Relaxed point defects in Bi2SO6 (C2/c)

Each is one defect in a periodic cell, named by the atoms that it adds and removes. Nearby atoms may have rearranged, and its site needn't be the most stable one. Unless it was free, the lattice is the bulk crystal's, which may come from another functional.

One interstitial Cu atom (Bi20CuO60S10, charge +3), relaxed in HSE06:
91
Lattice="-7.113 6.3447 -0.0124 -4.7533 -6.3447 -7.8554 -2.3596 -8.4596 7.843" pbc="T T T"
O -5.256 -5.308 -7.109
O -8.784 -1.973 -6.841
O -6.687 -3.67 -6.137
S -5.463 -4.438 -5.948
O -11.289 -1.389 -5.637
O -9.254 -4.105 -4.886
O -9.129 0.126 -4.854
O -5.519 -5.237 -4.738
O -12.523 -3.188 -4.689
Bi -8.089 -6.419 -4.617
Bi -8.177 -2.129 -4.602
Bi -10.832 -4.175 -3.38
Bi -10.827 0.062 -3.287
Bi -3.801 -2.086 -3.153
O -6.248 -7.479 -3.118
O -6.118 -3.186 -3.063
O -6.145 1.089 -3.13
O -9.774 -6.425 -2.957
O -9.849 -2.206 -2.968
O -9.8 2.069 -2.976
O -7.888 -8.99 -2.262
O -7.607 -0.608 -2.32
O -7.664 -4.806 -2.24
O -7.591 3.651 -2.187
S -6.646 -8.277 -1.968
S -6.427 0.193 -2.007
S -6.451 -4.052 -1.929
O -5.242 -0.648 -1.748
O -5.566 -9.244 -1.623
O -12.524 -6.671 -1.612
O -5.312 -4.936 -1.632
O -3.289 -2.287 -1.029
O -10.23 -0.051 -1.015
O -7.213 -11.604 -0.927
O -10.492 -8.496 -0.937
O -6.832 -7.416 -0.799
O -6.692 -3.196 -0.755
O -6.688 0.996 -0.809
Bi -9.604 -10.536 -0.749
Bi -9.221 -6.334 -0.734
O -10.081 -4.238 -0.749
Bi -9.136 -2.021 -0.747
Bi -2.225 0.016 -0.659
Bi -9.262 2.135 -0.715
Bi -5.866 -10.516 0.397
Bi -4.835 -6.287 0.564
O -7.802 -9.545 0.731
Bi -12.14 -8.536 0.678
Bi -4.943 -2.183 0.662
Bi -4.982 1.992 0.67
O -7.348 3.179 0.818
O -7.124 -5.36 0.852
O -3.901 -4.242 0.853
O -10.733 -2.253 0.912
O -7.275 -1.071 0.859
O -10.764 -5.947 1.025
Cu -10.482 -4.131 1.05
O -3.869 0.065 0.976
O -8.86 -7.699 1.735
O -8.516 -3.593 1.677
O -8.837 0.539 1.673
O -1.798 -1.632 1.759
O -6.635 -11.998 1.998
S -7.817 -8.667 1.981
S -7.41 -4.477 1.991
S -7.617 -0.195 1.982
S -7.641 4.019 1.976
O -6.478 -8.125 2.115
O -6.217 -3.677 2.299
O -6.476 0.697 2.255
O -11.216 -4.105 2.749
O -4.398 -6.278 2.886
O -4.423 -1.947 2.956
O -8.123 -9.542 3.095
O -7.755 -5.302 3.151
Bi -3.445 -4.293 3.226
O -7.823 -1.018 3.186
Bi -10.42 -6.37 3.308
Bi -10.416 -2.085 3.331
Bi -6.069 -2.028 4.535
Bi -6.092 -6.357 4.563
O -1.736 -5.266 4.652
O -8.534 -3.132 4.734
O -4.987 -8.656 4.826
O -5.058 -4.393 4.82
O -2.963 -7.103 5.563
S -1.92 -6.125 5.809
S -8.759 -4.002 5.892
O -7.561 -4.821 6.142
O -5.621 -6.537 6.852
O -8.977 -3.15 7.08

One interstitial Cu atom (Bi20CuO60S10, charge +2, atomic moments summing to 1 μB), relaxed in HSE06:
91
Lattice="-7.113 6.3447 -0.0124 -4.7533 -6.3447 -7.8554 -2.3596 -8.4596 7.843" pbc="T T T"
O -5.166 -5.249 -7.106
O -8.609 -2.232 -6.847
O -6.588 -3.657 -6.055
S -5.449 -4.513 -5.837
O -11.246 -1.506 -5.67
O -9.115 0.053 -4.888
O -9.18 -4.141 -4.824
O -5.649 -5.431 -4.749
O -12.592 -3.187 -4.698
Bi -8.161 -6.448 -4.541
Bi -8.063 -2.235 -4.51
Bi -10.825 -4.143 -3.306
Bi -3.725 -2.004 -3.347
O -6.432 -7.437 -3.159
O -6.251 -3.238 -3.169
Bi -10.779 0.005 -3.239
O -6.353 1.077 -3.204
O -9.778 -2.188 -2.958
O -9.734 1.968 -3.003
O -9.803 -6.493 -2.914
O -7.677 -0.665 -2.277
O -7.769 -9.153 -2.211
O -7.713 -4.849 -2.21
O -7.719 3.642 -2.228
S -6.604 -12.425 -2.046
S -6.638 -8.244 -1.954
S -6.502 -4.058 -1.974
S -6.523 0.208 -2.033
O -5.301 -0.56 -1.801
O -5.394 -8.973 -1.662
O -5.328 -4.887 -1.704
O -12.542 -6.853 -1.554
O -3.267 -2.209 -1.009
O -10.269 -0.042 -1.008
O -6.939 -11.542 -0.911
O -10.39 -8.668 -0.943
O -10.246 -4.166 -0.921
O -6.787 1.045 -0.859
Bi -9.257 -10.536 -0.768
O -6.947 -7.374 -0.824
O -6.722 -3.161 -0.832
Bi -9.304 -6.208 -0.662
Bi -9.145 -1.977 -0.694
Bi -2.287 -0.045 -0.705
Bi -9.262 2.198 -0.747
Cu -12.875 -6.421 0.435
Bi -4.753 -10.134 0.618
Bi -4.906 -6.269 0.623
Bi -4.946 -2.18 0.649
Bi -4.936 1.958 0.635
O -7.572 -9.556 0.741
Bi -11.987 -8.923 0.707
O -7.478 -5.261 0.782
O -7.335 -1.05 0.829
O -7.422 3.121 0.799
O -11.089 -6.068 0.898
O -3.891 -4.173 0.932
O -10.863 -1.892 0.923
O -3.893 0.022 0.937
O -8.916 -7.833 1.698
O -8.877 -3.571 1.714
O -1.773 -1.587 1.728
O -8.843 0.565 1.715
S -7.731 -8.673 1.904
S -7.707 -4.412 1.963
S -7.635 -0.206 1.999
S -7.673 3.981 1.955
O -6.506 -7.897 2.092
O -6.538 -12.209 2.212
O -6.498 -3.622 2.222
O -6.47 0.64 2.278
O -4.429 -10.313 2.89
O -4.443 -6.209 2.881
O -4.446 -2.052 2.976
O -7.922 -9.519 3.097
O -7.953 -5.276 3.123
Bi -10.475 -6.445 3.213
Bi -3.38 -4.279 3.196
O -7.859 -1.076 3.161
Bi -10.424 -2.09 3.306
Bi -6.139 -6.293 4.556
Bi -6.081 -2.12 4.585
O -8.601 1.056 4.644
O -8.658 -3.133 4.725
O -5.043 -4.373 4.832
O -5.048 -8.563 4.856
O -2.981 -6.945 5.511
S -8.87 -4.03 5.866
O -7.683 -4.865 6.074
O -5.682 -6.564 6.828
O -9.057 -3.21 7.074

One interstitial Cu atom (Bi20CuO60S10, charge +1), loosely relaxed in HSE06:
91
Lattice="-7.113 6.3447 -0.0124 -4.7533 -6.3447 -7.8554 -2.3596 -8.4596 7.843" pbc="T T T"
O -5.14 -5.289 -7.038
O -8.663 -2.019 -6.903
O -6.591 -3.619 -6.154
S -5.4 -4.419 -5.896
O -11.289 -1.488 -5.603
O -9.171 -4.089 -4.885
O -9.26 0.16 -4.899
O -5.612 -9.511 -4.708
O -5.598 -5.243 -4.702
Bi -8.141 -6.418 -4.572
Bi -8.137 -2.164 -4.609
Bi -3.821 -6.176 -3.311
Bi -10.89 -4.119 -3.271
Bi -3.77 -2.041 -3.269
O -6.429 -3.138 -3.164
O -6.31 -7.38 -3.148
O -6.231 1.124 -3.122
O -9.794 -6.569 -2.979
O -2.736 -4.262 -3.027
O -9.788 -2.192 -2.948
O -7.706 -0.505 -2.265
O -7.724 -9.046 -2.209
O -7.767 -4.862 -2.203
O -7.722 3.611 -2.244
S -6.553 -12.511 -2
S -6.519 -8.246 -1.978
S -6.602 -4.005 -1.986
S -6.478 0.286 -1.963
O -5.328 -9.071 -1.753
O -5.369 -4.767 -1.77
O -12.512 -7.011 -1.738
O -5.34 -0.585 -1.696
O -10.573 -4.651 -1.079
O -10.412 -8.57 -0.972
O -3.233 -2.164 -0.96
O -10.321 0.076 -1.026
Bi -9.115 -1.669 -0.85
O -6.821 -11.672 -0.808
O -6.723 -7.397 -0.797
Bi -9.372 -6.566 -0.789
O -6.824 -3.143 -0.816
O -6.749 1.107 -0.787
Bi -9.347 -10.555 -0.659
Bi -2.17 -4.088 -0.657
Bi -2.203 0.041 -0.652
Cu -9.602 -3.978 0.316
Bi -5.177 -10.779 0.681
Bi -12.122 -8.539 0.66
Bi -4.91 -6.431 0.704
Bi -4.899 -2.14 0.661
Bi -4.92 2.071 0.694
O -7.511 -9.527 0.788
O -7.394 -1.004 0.798
O -7.47 3.195 0.806
O -7.343 -5.285 0.89
O -3.772 -8.261 0.997
O -11.156 -6.321 0.984
O -3.798 -4.068 0.971
O -3.895 0.082 0.966
O -8.887 -7.817 1.702
O -1.794 -1.481 1.724
O -8.873 0.623 1.704
O -8.731 -3.628 1.905
S -7.711 -8.649 1.954
S -7.676 -0.171 1.981
S -7.723 4.041 1.975
S -7.517 -4.483 2.08
O -6.579 -12.029 2.191
O -6.493 -7.864 2.18
O -6.363 -3.62 2.312
O -6.505 0.658 2.267
O -4.484 -10.469 2.937
O -4.409 -2.013 2.945
O -4.432 -6.222 2.962
O -7.943 -9.491 3.132
O -7.918 -1.059 3.121
Bi -10.557 -6.375 3.211
O -7.755 -5.318 3.245
Bi -3.362 -4.272 3.248
Bi -3.407 -8.494 3.258
Bi -6.138 -2.152 4.516
Bi -6.069 -6.306 4.626
O -1.523 -5.276 4.726
O -8.649 -3.173 4.708
O -5.06 -8.586 4.894
O -5.064 -4.325 4.91
O -3.012 -6.935 5.571
S -8.905 -4.018 5.877
O -7.71 -4.812 6.18
O -5.59 -6.42 6.939
O -9.198 -3.156 7.032

One interstitial Cu atom (Bi20CuO60S10, atomic moments summing to 0.8 μB), relaxed in HSE06:
91
Lattice="-7.113 6.3447 -0.0124 -4.7533 -6.3447 -7.8554 -2.3596 -8.4596 7.843" pbc="T T T"
O -5.313 -5.313 -7.131
O -8.554 -2.053 -6.885
O -6.571 -3.542 -6.171
S -5.481 -4.479 -5.94
O -11.289 -1.526 -5.748
O -9.198 -4.065 -4.883
O -5.749 -5.319 -4.783
O -12.69 -3.159 -4.724
Bi -8.137 -6.376 -4.572
Bi -8.122 -2.072 -4.603
O -9.048 0.064 -4.583
Bi -10.847 -4.143 -3.294
Bi -3.72 -2.085 -3.286
O -6.385 -7.392 -3.154
Bi -10.83 0.033 -3.227
O -6.152 -3.158 -3.1
O -6.246 1.045 -3.092
O -9.82 -6.429 -2.974
O -2.75 -4.315 -2.957
O -9.795 -2.19 -2.96
O -7.834 3.44 -2.416
O -7.686 -9.143 -2.218
O -7.685 -4.763 -2.233
O -7.62 -0.664 -2.168
S -6.532 -12.491 -1.991
S -6.548 -8.252 -1.982
S -6.463 -4.012 -1.953
S -6.472 0.196 -1.906
O -12.46 -6.982 -1.766
O -5.31 -8.999 -1.744
O -5.327 -4.888 -1.658
O -5.249 -0.568 -1.648
O -10.163 -8.521 -1
O -10.302 -4.239 -1.002
O -3.272 -2.255 -0.971
O -10.323 -0.112 -1.007
O -6.748 -11.649 -0.812
O -6.804 -7.408 -0.81
O -6.688 -3.152 -0.775
O -6.749 1.065 -0.767
Bi -9.17 -10.573 -0.677
Bi -9.242 -2.071 -0.702
Bi -2.297 0.059 -0.653
Bi -9.28 -6.263 -0.617
Bi -2.239 -4.203 -0.65
Bi -12.097 -8.916 0.05
Bi -4.941 -6.397 0.638
Bi -11.927 -4.132 0.621
Bi -4.932 -2.187 0.653
Bi -4.945 2.086 0.721
O -7.497 -9.509 0.778
O -7.405 -5.289 0.802
O -7.372 -1.062 0.823
O -7.549 3.115 0.78
O -3.843 -8.363 0.901
O -10.798 -5.969 0.993
O -3.895 -4.164 0.95
O -3.923 0.146 1.002
O -8.851 -7.797 1.745
O -8.833 -3.589 1.674
O -1.831 -1.532 1.706
O -8.893 0.533 1.719
Cu -12.214 -7.198 1.844
S -7.739 4.01 1.931
S -7.682 -8.651 1.952
S -7.669 -4.419 1.956
S -7.658 -0.211 1.981
O -6.577 -12.201 2.152
O -6.459 -7.87 2.169
O -6.471 -3.625 2.24
O -6.517 0.673 2.235
O -4.442 -6.218 2.925
O -4.407 -10.409 2.954
O -4.414 -2.023 3
O -7.899 -9.506 3.124
O -7.932 -5.275 3.126
O -7.845 -1.068 3.159
Bi -3.392 -8.456 3.27
Bi -3.355 -4.293 3.267
Bi -10.301 -6.341 3.417
Bi -6.064 -6.3 4.588
O -8.837 -3.214 4.628
Bi -6.037 -2.046 4.554
O -1.536 -5.284 4.704
O -5.055 -8.524 4.841
O -4.995 -4.377 4.895
O -2.975 -6.95 5.603
S -9.104 -4.088 5.764
O -7.892 -4.814 6.113
O -5.637 -6.397 6.869
O -9.59 -3.283 6.882

One interstitial Cu atom (Bi20CuO60S10, charge -1), relaxed in HSE06:
91
Lattice="-7.113 6.3447 -0.0124 -4.7533 -6.3447 -7.8554 -2.3596 -8.4596 7.843" pbc="T T T"
O -5.363 -5.309 -7.149
O -8.58 -2.084 -6.871
O -6.498 -3.491 -6.146
S -5.441 -4.473 -5.95
O -11.348 -1.616 -5.671
O -9.213 -4.056 -4.913
O -5.715 -5.307 -4.788
O -5.761 -9.536 -4.732
Bi -8.135 -6.34 -4.569
Bi -8.139 -2.048 -4.622
O -9.056 0.045 -4.574
Bi -10.845 -4.16 -3.283
Bi -3.72 -2.069 -3.263
O -6.401 -7.352 -3.161
Bi -10.852 0.007 -3.249
O -6.037 -3.144 -3.068
O -6.306 1.023 -3.112
O -9.798 -6.327 -2.973
O -2.801 -4.336 -2.981
O -9.786 -2.205 -2.976
O -7.998 3.492 -2.406
O -7.654 -9.155 -2.256
O -7.644 -4.692 -2.249
O -7.612 -0.734 -2.186
S -6.564 -12.466 -2.006
S -6.55 -8.237 -2.002
S -6.402 -3.992 -1.938
S -6.506 0.181 -1.921
O -5.293 -8.948 -1.767
O -12.43 -6.854 -1.773
O -5.308 -4.915 -1.625
O -5.253 -0.534 -1.648
O -9.948 -8.289 -0.999
O -10.332 -4.191 -1.036
O -3.315 -2.266 -0.952
O -10.315 -0.14 -1.025
O -7.199 5.132 -0.92
O -6.851 -11.632 -0.838
O -6.826 -7.407 -0.822
O -6.629 -3.14 -0.755
O -6.831 1.032 -0.784
Bi -9.206 -10.592 -0.652
Bi -2.27 -4.219 -0.667
Bi -9.249 -2.088 -0.722
Bi -9.205 -6.219 -0.599
Bi -2.295 0.06 -0.615
Bi -11.992 -8.921 -0.216
Bi -11.921 -4.141 0.634
Bi -4.928 -6.408 0.662
Bi -4.933 -2.178 0.686
Bi -4.965 2.123 0.724
O -7.478 -9.507 0.787
O -7.616 3.087 0.786
O -7.243 -5.281 0.855
O -10.945 -2.058 0.901
O -7.362 -1.089 0.86
O -10.732 -5.93 1.013
O -3.919 -4.175 0.956
O -3.925 0.182 0.997
Cu -12.151 -7.349 1.657
O -8.766 -3.627 1.657
O -1.861 -1.5 1.661
O -8.917 0.49 1.726
O -8.828 -7.795 1.761
S -7.816 3.984 1.937
S -7.661 -8.651 1.959
S -7.594 -4.419 1.994
S -7.671 -0.232 2.007
O -6.498 -12.266 2.103
O -6.438 -7.866 2.175
O -6.432 -3.586 2.321
O -6.544 0.675 2.251
O -4.413 -10.395 2.934
O -4.466 -6.23 2.949
O -4.373 -1.993 3.04
O -7.865 -9.503 3.135
O -7.885 -5.283 3.146
O -7.851 -1.073 3.195
Bi -3.39 -8.451 3.289
Bi -3.376 -4.259 3.281
Bi -10.39 -6.346 3.384
Bi -6.08 -6.307 4.597
O -8.876 -3.274 4.643
O -1.611 -5.26 4.682
Bi -6.002 -2.032 4.654
O -5.053 -8.507 4.841
O -5.02 -4.361 4.924
O -2.941 -7.012 5.591
S -9.173 -4.15 5.773
O -8.049 -5.01 6.069
O -5.597 -6.369 6.896
